Relaxed point defects in TaRu3 (P-6m2)

Each is one defect in a periodic cell, named by the atoms that it adds and removes. Nearby atoms may have rearranged, and its site needn't be the most stable one. Unless it was free, the lattice is the bulk crystal's, which may come from another functional.

One interstitial Ne atom (NeRu48Ta16), relaxed in r2SCAN with the lattice free:
65
Lattice="0 0 -8.9361 -5.5465 -9.6068 0 -5.5465 9.6069 0" pbc="T T T"
Ta -6.93 -7.197 -8.911
Ta -5.587 -4.742 -8.918
Ta -6.908 -2.454 -8.918
Ta -9.705 -2.39 -8.911
Ta -5.479 0.02 -8.918
Ta -2.837 0.02 -8.918
Ta -6.933 2.41 -8.911
Ta -4.158 2.438 -8.901
Ta -5.522 4.8 -8.901
Ta -2.794 4.8 -8.901
Ta -8.276 4.865 -8.918
Ta -6.955 7.153 -8.918
Ne -9.705 0.81 -7.942
Ru -4.158 -5.622 -6.574
Ru -5.534 -3.186 -6.56
Ru -2.783 -3.186 -6.56
Ru -6.955 -0.777 -6.574
Ru -4.158 -0.804 -6.56
Ru -1.361 -0.777 -6.574
Ru -5.735 -7.886 -6.458
Ru -6.959 -5.578 -6.532
Ru -8.318 -3.225 -6.532
Ru -9.705 -1.01 -6.458
Ru -5.517 1.627 -6.532
Ru -2.799 1.627 -6.532
Ru -8.128 1.72 -6.458
Ru -6.904 4.028 -6.532
Ru -4.158 4.012 -6.51
Ru -5.545 6.382 -6.532
Ru -4.158 -7.189 -4.49
Ru -5.547 -4.785 -4.482
Ru -2.769 -4.785 -4.482
Ru -6.925 -2.399 -4.483
Ru -4.158 -2.392 -4.453
Ru -1.391 -2.399 -4.483
Ru -8.312 0.006 -4.49
Ru -5.536 0.007 -4.483
Ru -2.781 0.007 -4.483
Ru -0.004 0.006 -4.49
Ru -8.318 -4.794 -4.423
Ru -6.895 2.432 -4.419
Ru -4.158 2.411 -4.423
Ru -1.421 2.432 -4.419
Ru -5.545 4.813 -4.423
Ru -4.158 7.173 -4.419
Ru -5.556 -7.99 -2.385
Ru -4.158 -5.578 -2.409
Ru -5.55 -3.196 -2.378
Ru -2.766 -3.196 -2.378
Ru -9.705 -0.804 -2.385
Ru -6.917 -0.799 -2.409
Ru -4.158 -0.784 -2.378
Ru -1.399 -0.799 -2.409
Ru -8.307 1.617 -2.385
Ru -6.917 -5.579 -2.342
Ru -8.298 -3.188 -2.342
Ru -5.538 1.591 -2.342
Ru -2.778 1.591 -2.342
Ru -6.946 4.028 -2.342
Ru -4.158 4.012 -2.338
Ru -5.565 6.419 -2.342
Ta -4.158 -6.92 -0.235
Ta -8.08 -0.128 -0.235
Ta -0.236 -0.128 -0.235
Ta -4.158 -2.392 -0.015
